Relaxed structures: amorphous SiO2/HfO2 with an oxide layer of 75% Dy and 25% Ga

Each slab has the added oxide between SiO2 below and HfO2 above. Learned potentials melted, quenched and relaxed it. DFT then relaxed only its middle, for up to 12 steps.

A slab (Dy6Ga2Hf24O108Si24), relaxed in r2SCAN:
164
Lattice="10.5 0 0 0 10.5 0 0 0 29" pbc="T T F"
O 7.79 6.24 5.264
O 4.939 6.402 5.316
O 10.41 6.859 5.254
O 6.233 4.165 5.489
O 9.533 4.225 5.594
O 2.525 7.428 5.639
O 0.733 9.463 5.625
O 2.498 0.951 5.804
Si 6.339 5.727 5.819
Si 9.263 5.832 5.847
O 10.414 1.648 5.91
O 7.831 2.153 5.886
O 5.089 1.95 6.048
Si 0.988 7.881 5.974
Si 1.001 0.464 6.252
Si 9.294 2.764 6.32
Si 6.422 2.822 6.357
Si 3.802 6.824 6.431
Si 3.625 1.691 6.716
O 2.949 3.075 7.202
O 6.349 5.993 7.426
O 4.55 7.909 7.396
O 3.467 5.588 7.464
O 9.305 6.053 7.471
O 0.857 7.606 7.577
O 1.061 4.887 7.814
O 0.977 0.293 7.858
O 3.947 0.714 7.949
O 9.174 3.035 7.943
O 6.599 3.22 7.943
O 7.126 8.416 7.901
Si 2.572 4.368 8.076
Si 5.906 7.375 8.131
Si 0.24 6.236 8.207
O 9.079 9.995 8.589
O 6.504 0.295 8.694
Si 7.905 3.385 8.921
Si 7.565 9.588 8.92
Si 0.071 10.382 9.091
Si 4.932 0.36 9.184
O 2.728 4.069 9.679
O 5.65 7.12 9.704
O 8.195 4.718 9.821
O 0.329 6.557 9.789
O 0.845 9.197 9.805
O 10.469 1.189 10.041
O 4.687 9.443 9.954
O 7.678 2.244 10.084
O 4.557 1.393 10.358
O 7.284 9.072 10.44
Si 1.012 7.805 10.617
Si 5.772 8.45 10.627
O 2.482 7.615 11.161
Si 2.606 3.821 11.282
Si 8.165 5.03 11.448
Si 0.102 1.65 11.559
Si 7.565 2.29 11.7
O 1.193 2.897 11.665
O 7.127 6.242 11.692
O 3.96 3.195 11.911
O 10.497 8.118 11.876
Si 4.596 1.685 11.959
O 9.116 1.908 12.197
O 7.367 3.806 12.182
O 2.345 5.093 12.226
O 9.564 5.202 12.195
O 5.559 8.175 12.207
O 6.229 1.541 12.292
O 0.747 0.391 12.39
Si 0.232 9.355 12.858
O 3.613 0.914 13.003
Si 6.44 6.95 12.953
Dy 3.139 7.046 13.139
Dy 0.613 4.596 13.509
O 9.349 9.64 13.586
O 1.605 9.071 13.738
O 5.227 6.394 13.864
O 7.632 7.359 13.973
Hf 2.056 0.684 14.362
O 1.506 6.376 14.539
O 0.858 2.403 14.583
Ga 8.671 6.31 15.134
O 9.678 4.651 15.318
O 3.488 8.12 15.26
Hf 9.001 9.608 15.503
O 0.608 10.126 15.733
Ga 9.907 2.643 15.768
O 9.868 7.598 15.821
Dy 5.63 7.84 15.752
Hf 1.588 8.075 15.774
O 7.044 9.528 15.768
O 3.222 0.617 15.885
O 8.876 1.135 16.085
O 7.247 6.284 16.271
O 10.375 2.819 17.549
Dy 0.166 5.34 17.476
O 2.008 6.766 17.461
O 5.159 9.269 17.614
Dy 6.912 0.205 17.707
O 2.042 4.206 17.724
O 5.083 6.748 17.703
O 1.846 9.245 17.698
Hf 3.518 0.061 17.763
O 5.254 4.217 17.838
O 8.895 9.533 17.759
O 8.631 4.661 17.916
Dy 0.19 0.425 18.001
Hf 6.859 5.51 18.041
Hf 3.533 5.448 18.222
O 4.967 1.331 18.311
O 2.192 1.305 18.554
O 7.354 2.006 18.876
O 10.357 7.073 18.948
O 7.168 7.094 19.221
Hf 5.499 2.913 19.342
Hf 1.569 3.001 19.321
Hf 8.938 3.156 19.296
Hf 1.703 8.029 19.29
Hf 5.224 8.165 19.319
Hf 8.836 8.327 19.357
O 10.378 1.794 19.739
O 3.445 6.862 19.664
O 3.564 9.461 19.726
O 6.944 9.553 19.728
O 3.555 4.007 19.783
O 6.994 4.316 19.849
O 0.108 4.434 19.765
O 0.11 9.466 19.814
O 1.788 3.114 21.438
O 5.286 3.113 21.438
O 8.786 3.114 21.439
O 1.784 8.364 21.44
O 5.287 8.364 21.442
O 8.786 8.364 21.442
O 1.788 0.389 21.634
O 5.289 0.388 21.634
O 8.786 0.388 21.639
O 1.79 5.639 21.631
O 5.286 5.638 21.635
O 8.787 5.637 21.638
Hf 0.038 4.525 21.922
Hf 3.537 4.524 21.923
Hf 7.036 4.525 21.923
Hf 0.037 9.774 21.926
Hf 3.537 9.776 21.923
Hf 7.037 9.774 21.928
Hf 1.788 1.861 23.021
Hf 5.288 1.859 23.022
Hf 8.787 1.86 23.023
Hf 1.789 7.109 23.022
Hf 5.287 7.109 23.024
Hf 8.788 7.109 23.024
O 0.038 0.712 23.449
O 3.538 0.713 23.448
O 0.038 3.151 23.392
O 3.537 3.153 23.395
O 7.033 3.152 23.394
O 0.04 5.96 23.447
O 7.036 5.963 23.448
O 0.037 8.399 23.396
O 3.533 8.403 23.393
O 7.037 8.402 23.399
O 7.036 0.712 23.453
O 3.538 5.962 23.451

A slab (Dy6Ga2Hf24O108Si24), relaxed in r2SCAN:
164
Lattice="10.5 0 0 0 10.5 0 0 0 29" pbc="T T F"
O 7.074 5.351 5.412
O 8.519 3.264 5.483
O 4.987 6.878 5.572
O 9.658 9.838 5.604
O 0.181 1.954 5.751
O 0.359 4.674 5.764
O 2.232 6.563 5.842
O 10.15 7.222 5.775
O 5.812 2.971 5.85
O 3.707 4.437 5.887
O 7.643 7.976 5.853
Si 7.146 3.866 6.081
Si 6.57 6.749 6.062
Si 9.993 3.36 6.175
Si 3.713 6.039 6.235
Si 0.732 6.16 6.343
Si 9.18 8.419 6.279
Si 0.029 0.477 6.403
O 3.584 1.677 6.495
Si 4.358 3.107 6.584
O 1.559 10.446 6.611
Si 2.772 0.63 7.454
O 7.267 3.893 7.705
O 6.54 6.491 7.651
O 9.779 0.637 7.848
O 9.819 3.483 7.786
O 3.912 6.239 7.839
O 9.44 8.628 7.898
O 0.684 6.24 7.973
O 3.672 9.899 8.055
O 4.418 3.445 8.154
O 2.139 1.494 8.682
Si 8.556 4.02 8.66
Si 5.299 6.483 8.663
Si 9.726 9.904 8.924
O 8.817 5.601 8.983
O 5.15 8.056 9.239
Si 10.38 5.963 9.374
Si 3.81 9.012 9.439
O 0.767 9.801 9.479
Si 4.695 3.834 9.662
O 5.435 5.3 9.764
Si 1.824 0.468 9.973
O 8.343 3.184 9.996
O 0.831 4.783 9.98
O 2.854 7.864 10.14
O 8.737 10.154 10.171
O 5.524 2.644 10.328
O 3.288 3.912 10.432
O 3.308 10.281 10.417
O 10.087 6.807 10.78
Si 2.02 4.654 11.048
O 1.256 1.25 11.198
Si 8.339 0.307 11.618
O 6.757 0.714 11.551
Si 8.504 3.165 11.591
Si 5.891 2.066 11.799
O 2.495 6.018 11.83
Si 2.906 7.618 11.759
O 9.125 1.722 11.942
O 9.173 4.536 12.112
Si 9.591 6.17 12.221
O 7.012 3.219 12.327
O 1.552 3.793 12.316
O 4.382 7.848 12.41
O 1.926 8.579 12.594
Dy 2.475 1.816 12.788
O 4.638 1.989 12.757
O 8.599 9.781 12.839
O 8.373 6.787 13.044
O 0.251 6.171 13.352
O 6.303 8.967 13.844
Dy 7.159 5.088 13.94
Si 5.103 7.874 13.902
Hf 1.755 4.969 14.06
Ga 2.392 9.15 14.247
Si 7.675 9.724 14.21
O 5.658 6.438 14.258
O 2.221 0.449 14.544
O 7.401 0.745 14.64
O 3.123 6.174 14.588
O 2.21 3.096 14.665
O 4.031 8.551 15.015
Dy 9.729 7.12 15.224
O 1.225 8.32 15.427
O 7.513 3.413 15.466
O 8.474 9.015 15.464
O 4.777 0.627 15.733
O 8.191 5.779 15.651
Hf 3.203 1.819 15.879
O 0.918 5.529 15.851
Hf 6.42 1.798 15.979
O 4.797 3.171 16.011
Ga 2.395 6.827 16.136
Hf 7.984 4.447 17.171
Dy 4.63 9.399 17.242
Dy 0.969 9.657 17.242
O 2.756 0.444 17.41
O 6.477 8.188 17.355
O 6.572 0.316 17.504
O 9.657 0.337 17.489
O 2.714 2.976 17.514
O 3.099 5.571 17.518
O 6.197 5.446 17.61
O 2.56 8.067 17.616
O 9.905 8.173 17.645
O 9.617 5.607 17.661
Hf 8.128 9.365 17.653
Hf 4.626 4.135 17.824
O 6.611 2.897 17.9
O 9.422 3.08 17.926
Dy 0.893 4.329 17.854
Hf 6.328 6.935 19.032
Hf 9.883 1.53 19.102
Hf 2.723 1.611 19.141
Hf 6.152 1.427 19.214
Hf 3.058 6.81 19.175
Hf 9.59 6.818 19.169
O 4.626 8.029 19.177
O 4.495 2.751 19.295
O 8.012 8.177 19.341
O 1.053 2.735 19.419
O 1.049 0.172 19.515
O 4.537 0.247 19.525
O 1.062 5.926 19.504
O 8.049 0.547 19.616
O 4.556 5.481 19.624
O 7.986 5.58 19.617
O 2.79 1.486 21.265
O 6.296 1.482 21.264
O 9.793 1.486 21.268
O 2.79 6.737 21.266
O 6.295 6.733 21.262
O 9.796 6.734 21.262
O 2.794 4.207 21.461
O 6.294 4.205 21.455
O 9.794 4.206 21.463
O 2.793 9.458 21.463
O 6.295 9.455 21.458
O 9.793 9.457 21.458
Hf 4.544 0.07 21.747
Hf 8.044 0.072 21.748
Hf 1.044 5.322 21.75
Hf 4.544 5.321 21.746
Hf 8.044 5.32 21.744
Hf 1.042 0.072 21.75
Hf 6.293 2.735 22.847
Hf 6.294 7.983 22.847
Hf 9.793 7.984 22.848
Hf 2.794 2.734 22.85
Hf 9.793 2.734 22.854
Hf 2.792 7.985 22.851
O 1.043 1.44 23.225
O 4.543 1.438 23.219
O 8.044 1.44 23.224
O 1.041 6.689 23.224
O 4.545 6.687 23.22
O 8.045 6.689 23.217
O 1.044 3.882 23.277
O 4.545 3.88 23.273
O 8.04 3.882 23.275
O 1.041 9.132 23.276
O 4.544 9.129 23.274
O 8.042 9.131 23.275

A slab (Dy6Ga2Hf24O108Si24), relaxed in r2SCAN:
164
Lattice="10.5 0 0 0 10.5 0 0 0 29" pbc="T T F"
O 1.726 0.815 5.241
O 8.563 4.352 5.295
O 4.494 1.259 5.44
O 8.873 7.211 5.374
O 9.904 9.843 5.362
O 7.326 1.817 5.565
O 9.898 2.016 5.599
O 2.766 3.223 5.622
O 5.592 3.574 5.846
Si 0.227 0.651 5.903
Si 2.967 1.622 5.933
O 6.58 5.995 5.903
Si 8.563 2.838 5.98
Si 8.208 5.837 5.95
Si 5.797 2.002 6.108
O 1.761 5.754 6.127
Si 9.53 8.482 6.19
Si 2.728 4.519 6.576
Si 5.654 4.928 6.711
O 0.451 7.987 6.744
O 4.114 5.325 6.837
Si 1.43 6.865 7.278
O 8.553 8.902 7.403
O 0.432 0.506 7.519
O 2.876 1.287 7.527
O 8.64 5.703 7.521
O 8.455 3.114 7.594
O 5.712 1.647 7.679
O 4.406 9.757 7.739
O 2.737 7.598 7.908
O 2.188 3.916 7.991
O 6.353 4.644 8.158
Si 7.969 4.474 8.368
Si 5.348 0.321 8.509
Si 1.719 0.686 8.502
O 0.811 6.047 8.53
Si 3.444 8.802 8.671
O 6.681 10.021 8.821
Si 8.082 9.222 8.9
O 2.24 9.806 9.14
Si 1.582 4.791 9.218
O 7.606 7.809 9.529
O 1.206 1.53 9.784
O 4.342 8.213 9.813
O 8.328 4.632 9.913
O 4.785 0.843 9.965
O 0.472 3.962 10.033
O 9.133 9.806 10.03
O 2.882 5.196 10.16
Si 0.353 2.498 10.754
Dy 6.045 7.739 10.933
O 9.273 2.041 10.953
O 0.078 7.897 11.157
Si 5.334 0.635 11.461
O 6.993 0.672 11.521
Si 7.946 4.668 11.462
Si 9.394 9.037 11.452
Si 3.228 5.58 11.693
O 7.128 3.306 11.781
Si 7.987 1.917 11.919
O 7.018 5.907 11.953
O 4.138 6.829 12.071
O 7.999 8.367 12.138
O 5.035 9.664 12.064
O 0.926 2.661 12.226
O 1.691 5.892 12.267
O 4.868 1.847 12.421
Si 0.973 7.362 12.393
O 3.639 4.249 12.556
O 9.166 4.817 12.558
O 9.832 9.881 12.754
O 2.004 8.421 13.059
Ga 3.884 8.597 13.174
Si 4.2 2.958 13.369
Hf 8.361 6.647 13.421
O 8.098 1.75 13.524
O 10.38 7.003 13.544
Dy 0.885 4.126 13.655
O 2.833 2.248 13.926
Dy 7.518 10.03 13.961
O 5.33 8.134 14.227
O 3.597 10.116 14.577
O 5.128 3.393 14.658
Dy 0.133 9.04 14.737
O 8.367 8.175 14.758
Dy 7.629 3.485 14.881
Si 2.765 0.944 14.953
O 9.93 3.334 14.998
O 7.907 5.651 15.092
O 1.204 0.555 15.183
O 9.176 10.485 15.344
O 6.19 10.362 15.73
O 2.356 4.687 15.82
Hf 10.006 1.617 15.979
Hf 4.808 8.74 16.076
O 0.011 7.104 16.166
O 2.995 7.748 16.152
O 3.284 1.705 16.29
O 8.074 2.114 16.529
Hf 4.016 3.694 16.573
Hf 8.282 7.261 16.621
Hf 1.735 6.408 16.755
O 6.264 7.598 17.044
Ga 6.701 0.965 17.096
O 4.956 5.14 17.492
O 8.893 8.885 17.54
O 5.643 2.429 17.563
O 0.463 1.733 17.702
O 4.053 9.783 17.736
Dy 2.713 0.98 18.301
O 8.2 6.107 18.297
O 3.325 3.195 18.528
O 1.169 6.184 18.619
O 6.734 10.357 18.591
Hf 5.974 6.29 18.839
O 4.498 7.526 19.271
Hf 5.056 2.853 19.424
Hf 8.521 9.348 19.395
Hf 5.143 9.431 19.419
Hf 9.918 6.032 19.486
Hf 10.258 2.111 19.562
O 9.882 4.05 19.615
O 8.848 0.818 19.814
O 4.451 0.936 19.754
O 6.294 4.438 19.871
O 6.887 8.12 19.911
O 1.42 1.03 20.014
O 9.645 7.901 20.056
O 0.274 2.626 21.568
O 5.524 2.626 21.574
O 0.272 6.128 21.569
O 5.521 6.129 21.574
O 0.271 9.626 21.569
O 5.52 9.627 21.575
O 2.802 2.627 21.767
O 8.051 2.628 21.771
O 2.8 6.127 21.768
O 8.049 6.13 21.772
O 2.799 9.627 21.768
O 8.048 9.628 21.772
Hf 1.688 0.878 22.052
Hf 6.938 0.878 22.06
Hf 1.689 4.375 22.053
Hf 6.939 4.378 22.058
Hf 1.687 7.877 22.053
Hf 6.936 7.879 22.061
Hf 4.274 2.626 23.158
Hf 9.526 2.627 23.156
Hf 4.272 6.126 23.158
Hf 9.525 6.128 23.155
Hf 4.271 9.627 23.159
Hf 9.524 9.627 23.156
O 0.319 0.878 23.523
O 5.568 0.877 23.531
O 0.32 4.375 23.523
O 5.569 4.377 23.528
O 0.32 7.878 23.526
O 5.567 7.877 23.533
O 3.127 0.878 23.581
O 8.379 0.878 23.584
O 3.128 4.377 23.582
O 8.381 4.38 23.583
O 3.127 7.877 23.58
O 8.38 7.879 23.585

A slab (Dy6Ga2Hf24O108Si24), relaxed in r2SCAN:
164
Lattice="10.5 0 0 0 10.5 0 0 0 29" pbc="T T F"
O 9.453 1.031 5.273
O 2.692 1.472 5.286
O 0.976 9.902 5.265
O 3.265 4.152 5.508
O 4.354 6.725 5.531
O 9.105 8.671 5.472
O 3.424 9.337 5.458
O 8.498 3.562 5.655
Si 9.963 10.041 5.785
O 0.69 3.065 5.904
O 5.934 4.643 5.943
Si 2.359 10.477 5.88
Si 2.338 2.895 6.036
O 8.193 6.123 5.999
Si 9.647 2.476 6.068
Si 4.397 5.188 6.146
Si 4.208 8.184 6.278
Si 7.524 4.675 6.383
Si 8.807 7.499 6.605
O 5.645 8.907 6.557
O 9.979 10.101 7.407
O 2.252 0.192 7.513
O 10.143 7.243 7.468
O 9.347 2.107 7.631
O 2.799 2.696 7.592
O 3.351 7.867 7.631
O 3.961 5.355 7.715
O 7.769 8.031 7.712
Si 6.704 9.219 7.742
O 7.481 0.161 7.759
O 7.533 4.379 7.97
Si 9.003 0.622 8.188
Si 2.952 1.328 8.457
Si 3.072 6.487 8.467
O 1.5 6.109 8.6
O 4.458 0.77 8.721
Si 10.451 6.464 8.876
O 9.664 5.056 9.122
O 5.909 9.202 9.173
Si 8.23 4.372 9.396
O 9.102 0.521 9.793
O 2.361 1.692 9.918
O 8.19 2.866 9.906
O 3.656 6.689 9.963
Si 5.275 10.494 9.95
O 10.127 7.306 10.209
O 2.801 4.313 10.539
O 7.289 5.105 10.507
O 6.586 0.809 10.591
Si 8.057 1.458 10.637
Si 2.039 2.935 10.889
O 0.427 2.928 11.041
Si 3.485 5.647 11.168
O 4.265 10.216 11.153
Si 6.499 4.542 11.806
O 5.015 5.399 11.766
Si 9.848 7.276 11.836
O 8.772 1.703 12.12
O 6.28 3.014 12.097
O 8.577 8.303 12.093
Si 10.403 1.914 12.247
O 2.588 6.264 12.339
O 0.756 0.595 12.359
O 2.649 2.58 12.383
O 0.67 8.054 12.435
O 9.773 5.859 12.569
Dy 2.869 0.163 12.704
O 7.117 5.295 13.133
Ga 5.881 6.574 13.232
Si 1.828 7.342 13.283
O 6.256 8.345 13.318
Si 7.877 8.749 13.491
O 0.288 2.929 13.563
O 2.722 8.661 13.777
Dy 6.645 1.84 13.9
Si 1.948 2.915 13.883
O 7.819 10.318 13.999
O 4.446 6.682 14.243
O 4.814 0.201 14.303
O 2.615 4.197 14.506
Dy 9.352 4.67 14.472
O 2.345 1.545 14.624
O 1.388 6.778 14.749
O 8.595 7.991 14.723
Hf 4.675 8.679 14.965
O 7.85 3.194 15.058
O 5.16 2.696 15.424
Hf 3.621 5.476 15.755
Hf 3.924 1.228 15.948
Hf 1.794 8.387 16.015
Dy 8.688 9.76 16.02
O 0.12 4.128 16.1
O 3.237 9.793 16.081
O 6.09 8.32 16.181
O 0.339 9.794 16.337
O 3.484 7.362 16.414
O 5.422 5.395 16.535
Dy 6.518 3.503 17.052
O 7.809 0.893 17.443
O 2.65 4.781 17.423
O 2.467 1.669 17.465
O 5.158 0.949 17.587
Hf 1.032 3.432 17.634
O 7.705 5.388 17.593
Hf 6.327 6.997 17.774
O 7.912 8.619 17.753
O 10.415 1.691 17.982
O 1.782 8.544 18.011
Hf 1.162 0.056 18.127
Ga 6.456 10.203 18.18
O 5.274 8.9 18.655
O 4.965 3.6 18.808
O 4.737 6.563 18.927
O 10.381 4.074 19.022
O 10.005 6.802 19.044
Hf 8.798 1.44 19.184
Hf 3.427 8.271 19.24
Dy 3.909 1.738 19.264
Hf 3.552 4.957 19.272
Hf 8.826 5.183 19.258
O 10.103 10.116 19.324
Hf 9.017 8.38 19.393
O 7.802 3.181 19.526
O 2.375 3.284 19.729
O 7.463 6.884 19.747
O 2.56 10.291 19.659
O 2.387 6.669 19.836
O 7.476 10.384 19.787
O 3.501 1.517 21.402
O 8.752 1.516 21.404
O 3.501 5.011 21.4
O 8.75 5.013 21.405
O 3.499 8.516 21.398
O 8.748 8.514 21.403
O 0.973 1.519 21.599
O 6.223 1.512 21.592
O 0.971 5.015 21.596
O 6.222 5.009 21.597
O 0.971 8.516 21.598
O 6.221 8.51 21.595
Hf 2.09 3.267 21.887
Hf 7.34 3.261 21.885
Hf 2.085 6.765 21.882
Hf 7.336 6.761 21.886
Hf 2.087 10.267 21.884
Hf 7.338 10.262 21.885
Hf 4.755 1.51 22.986
Hf 10.004 1.516 22.989
Hf 4.752 5.008 22.986
Hf 10.003 5.013 22.989
Hf 4.749 8.51 22.983
Hf 10 8.514 22.988
O 0.652 3.267 23.415
O 3.46 3.265 23.362
O 5.902 3.257 23.411
O 8.709 3.264 23.362
O 0.648 6.763 23.411
O 3.455 6.766 23.353
O 5.896 6.759 23.41
O 8.705 6.767 23.36
O 0.648 10.266 23.41
O 3.457 10.262 23.357
O 5.899 10.261 23.407
O 8.706 10.264 23.36

A slab (Dy6Ga2Hf24O108Si24), relaxed in r2SCAN:
164
Lattice="10.5 0 0 0 10.5 0 0 0 29" pbc="T T F"
O 9.097 1.572 5.121
O 8.231 4.339 5.209
O 7.171 6.848 5.211
O 8.261 9.441 5.266
O 0.413 10.182 5.51
Si 9.341 0.075 5.772
Si 8.939 3.014 5.912
O 5.529 4.785 5.881
Si 7.1 5.345 5.891
Si 7.196 8.347 5.898
O 5.653 8.899 5.916
O 3.192 10.084 5.862
O 5.599 0.946 6.095
O 2.897 3.779 6.334
O 10.487 3.394 6.423
Si 4.717 10.113 6.482
Si 1.708 10.411 6.494
O 1.726 1.472 6.932
O 7.702 2.66 6.936
Si 4.393 4.19 6.939
Si 1.526 3.075 6.997
Si 6.295 1.896 7.233
O 9.164 0.213 7.389
O 7.702 8.119 7.428
O 7.541 5.536 7.451
O 5.116 2.912 7.635
O 1.435 9.415 7.75
O 4.487 10.1 8.091
O 4.138 5.215 8.172
O 6.744 0.899 8.425
Si 7.386 6.855 8.395
O 1.603 3.578 8.531
Si 8.28 0.438 8.71
O 2.329 7.083 8.731
O 5.848 6.997 8.893
Si 1.91 8.614 9.082
Si 3.186 5.847 9.329
O 2.948 1.546 9.37
Si 3.867 0.233 9.463
O 9.149 1.553 9.524
O 8.425 6.718 9.605
O 3.115 9.352 9.871
O 7.753 9.84 9.852
Si 2.242 2.968 10.044
O 0.772 8.681 10.227
O 2.374 4.804 10.262
O 5.125 0.511 10.479
Si 5.594 7.096 10.502
O 4.092 6.455 10.638
O 0.81 2.491 10.818
Si 9.976 1.589 10.901
Si 6.449 10.034 10.854
O 5.728 8.595 11.03
Si 8.262 6.173 11.14
O 8.697 4.614 11.28
O 3.302 2.971 11.398
O 6.615 6.193 11.357
O 10.11 0.07 11.474
Si 0.943 9.602 11.568
O 2.134 0.178 11.878
O 6.593 3.234 12.011
O 6.824 0.233 12.232
O 9.124 2.235 12.16
O 9.071 7.034 12.168
Si 8.082 3.567 12.361
Dy 3.144 4.951 12.389
Dy 5.067 1.918 12.559
O 1.106 8.704 12.9
O 1.14 5.097 13.093
Dy 0.303 3.159 13.729
Dy 10.465 7.074 13.731
Dy 8.314 0.245 13.845
Hf 2.176 0.196 13.882
O 4.231 3.702 13.852
O 8.567 3.88 13.885
O 4.189 0.464 14.139
O 0.189 0.738 14.219
O 2.245 2.201 14.38
O 8.98 8.719 14.37
O 6.609 1.889 14.675
Si 3.323 3.24 15.113
O 6.709 9.776 15.245
O 3.844 7.137 15.413
O 2.287 4.413 15.535
O 1.82 9.537 15.489
O 6.524 6.748 15.692
Hf 5.395 0.702 15.768
O 10.33 3.606 15.844
O 0.282 6.213 15.877
Hf 7.731 8.288 15.942
O 8.819 0.974 15.968
Dy 8.116 3.046 15.986
Hf 10.461 10.371 16.199
O 4.098 2.393 16.291
Si 0.892 4.749 16.315
Si 5.035 6.42 16.305
O 4.83 4.825 16.439
Ga 2.987 8.415 16.407
O 9.654 8.6 16.777
O 4.372 9.695 16.878
Ga 10.422 7.072 17.641
O 0.651 0.919 17.663
O 6.199 1.495 17.685
O 7.079 4.195 17.663
O 1.75 7.875 17.675
Hf 5.212 3.444 17.848
O 4.87 7.113 17.785
O 1.256 4.835 17.859
O 7.256 8.608 17.907
O 9.234 5.752 18.298
Hf 5.219 8.916 18.528
O 3.897 4.056 19.108
O 8.893 2.636 19.195
O 10.101 8.026 19.281
Hf 7.951 4.815 19.392
O 8.895 0.023 19.517
Hf 0.029 1.313 19.467
Hf 7.31 1.358 19.509
O 3.597 9.042 19.485
Hf 2.132 4.614 19.612
Hf 1.772 8.402 19.655
Hf 8.248 8.472 19.666
O 6.409 3.122 19.991
O 7.117 6.612 19.975
O 6.41 9.969 20.005
O 1.079 2.998 20.087
O 1.515 6.459 20.145
O 1.04 10.187 20.156
O 2.493 1.309 21.738
O 7.745 1.317 21.744
O 2.495 4.813 21.739
O 7.745 4.807 21.744
O 2.494 8.311 21.743
O 7.744 8.311 21.743
O 5.217 1.313 21.933
O 10.466 1.311 21.933
O 5.217 4.81 21.937
O 10.467 4.813 21.935
O 5.218 8.311 21.938
O 10.466 8.312 21.937
Hf 1.081 3.062 22.22
Hf 6.334 3.062 22.23
Hf 1.082 6.562 22.225
Hf 6.331 6.56 22.227
Hf 1.082 10.062 22.223
Hf 6.332 10.063 22.225
Hf 3.745 1.31 23.323
Hf 8.997 1.311 23.328
Hf 3.745 4.809 23.326
Hf 8.997 4.81 23.328
Hf 3.746 8.31 23.327
Hf 8.996 8.311 23.327
O 2.451 3.062 23.693
O 7.702 3.064 23.707
O 10.145 3.06 23.748
O 2.451 6.562 23.7
O 7.702 6.563 23.7
O 2.451 10.065 23.698
O 4.892 10.061 23.749
O 7.702 10.065 23.698
O 4.892 3.059 23.752
O 4.893 6.56 23.751
O 10.143 6.561 23.751
O 10.143 10.062 23.751

A slab (Dy6Ga2Hf24O108Si24), relaxed in r2SCAN:
164
Lattice="10.5 0 0 0 10.5 0 0 0 29" pbc="T T F"
O 8.393 4.509 5.098
O 8.244 7.063 5.088
O 7.973 9.884 5.173
O 0.347 5.81 5.309
O 7.394 2.097 5.44
O 5.726 4.216 5.573
O 3.001 4.612 5.602
Si 9.213 5.822 5.624
O 9.852 1.128 5.776
Si 8.248 0.815 5.949
Si 7.237 3.66 5.877
Si 8.273 8.459 5.929
O 0.649 3.451 6.02
Si 1.443 4.853 6.112
O 4.195 2.248 6.209
Si 4.308 3.884 6.296
O 9.821 8.393 6.366
Si 0.405 1.994 6.656
O 1.873 1.411 6.907
O 1.326 9.439 7.176
Si 3.43 1.327 7.297
O 9.158 5.789 7.251
O 7.431 8.527 7.345
O 3.8 10.243 7.401
O 7.784 0.582 7.502
O 7.485 3.846 7.489
O 1.698 5.361 7.643
Si 0.031 8.687 7.769
O 4.382 4.26 7.9
O 3.086 7.684 7.963
Si 2.68 9.255 8.024
O 10.147 2.132 8.052
Si 8.338 4.94 8.347
Si 7.905 9.722 8.383
Si 1.965 6.646 8.582
O 0.535 7.417 8.639
O 9.495 9.501 8.713
O 3.798 1.893 8.769
Si 4.396 3.318 9.195
O 9.46 4.291 9.319
O 7.355 5.737 9.347
Si 9.695 2.7 9.467
O 2.357 9.554 9.636
O 5.878 3.091 9.756
O 7.079 9.798 9.761
O 8.279 2.091 9.954
O 2.572 6.316 10.002
O 3.483 3.904 10.362
O 0.309 2.43 10.578
Si 6.976 2.567 10.782
Si 6.968 5.613 10.915
O 5.458 5.881 11.21
Si 2.132 9.355 11.23
Si 7.285 10.241 11.32
O 7.425 4.032 11.533
O 6.496 1.194 11.554
O 8.773 0.091 11.749
Dy 3.682 6.853 11.711
O 1.489 7.843 11.737
O 7.941 6.567 11.811
Si 3.398 3.686 11.929
O 1.125 10.38 11.903
O 3.568 9.198 11.998
Si 0.67 2.68 12.119
O 6.841 8.916 12.223
O 2.275 2.565 12.261
O 4.756 3.179 12.625
O 9.587 8.23 12.553
O 0.33 4.164 12.652
O 2.877 5.045 12.697
Si 0.544 7.693 13.053
Si 7.967 7.964 13.05
O 10.383 1.797 13.196
Dy 8.884 4.993 13.169
Hf 10.069 10.362 13.184
O 0.267 6.282 13.73
O 7.806 6.816 14.219
O 1.112 8.758 14.158
O 8.265 9.316 14.214
Dy 3.782 9.574 14.197
Ga 4.253 2.728 14.297
O 3.119 1.275 14.398
Hf 1.63 4.803 14.371
O 3.99 7.386 14.388
O 8.527 4.224 15.086
O 3.466 4.2 15.183
O 10.236 0.347 15.29
O 0.806 3.282 15.378
O 5.624 2.503 15.467
Hf 1.533 1.41 15.727
O 1.912 6.292 15.743
O 5.318 10.334 15.782
Hf 4.081 6.308 16.097
Hf 8.676 9.761 16.06
O 2.468 9.935 16.127
Si 6.126 1.181 16.242
O 7.742 1.151 16.198
Dy 7.453 5.756 16.222
Hf 1.457 8.139 16.369
Dy 9.257 2.82 16.527
O 9.936 8.26 16.484
O 5.861 7.394 16.554
O 5.523 4.901 16.68
O 3.027 1.848 17.099
O 3.446 7.864 17.296
O 0.398 1.593 17.433
Hf 4.407 3.376 17.404
Hf 3.935 0.026 17.623
O 5.519 1.442 17.738
O 3.016 4.85 17.79
O 7.779 9.279 17.831
O 8.325 4.136 17.963
O 7.883 6.704 18.171
Hf 6.229 7.94 18.383
O 1.234 8.046 18.358
Dy 9.606 8.16 18.745
Ga 1.171 1.103 19.011
O 4.939 9.399 18.993
O 2.563 10.338 19.049
O 4.318 3.274 19.365
Hf 3.112 7.981 19.351
O 10.353 10.289 19.417
O 4.893 6.784 19.474
Hf 8.207 5.269 19.588
Hf 2.567 4.41 19.67
O 9.939 6.112 19.756
O 1.267 2.777 19.888
O 2.132 6.454 20.231
O 7.242 7.056 20.715
O 9.468 8.28 20.997
O 8.892 4.086 21.115
O 3.804 4.624 21.266
Hf 10.229 10.154 21.34
O 3.821 1.244 21.426
O 6.435 1.242 21.375
O 9.142 1.347 21.404
O 6.332 4.689 21.385
O 3.872 8.094 21.39
O 1.05 4.716 21.609
Hf 0.38 6.713 21.592
Hf 5.312 2.97 21.762
Hf 5.418 6.504 21.792
O 1.122 1.058 21.933
Hf 10.479 2.915 21.869
O 1.143 8.661 22.139
Hf 5.218 10.183 22.105
Hf 7.993 7.925 22.463
O 6.017 8.452 22.594
Hf 7.904 4.617 22.787
O 9.296 6.35 22.799
Hf 7.772 1.304 22.94
Hf 2.598 4.719 22.911
O 8.732 9.825 22.902
Hf 2.838 8.066 23.049
Hf 2.697 1.44 23.073
O 3.945 3.041 23.302
O 6.665 3.056 23.27
O 4.023 6.332 23.311
O 6.867 6.291 23.289
O 9.141 2.973 23.422
O 1.568 6.475 23.353
O 1.467 3.049 23.474
O 3.399 10.021 23.497
O 6.155 0.361 23.68
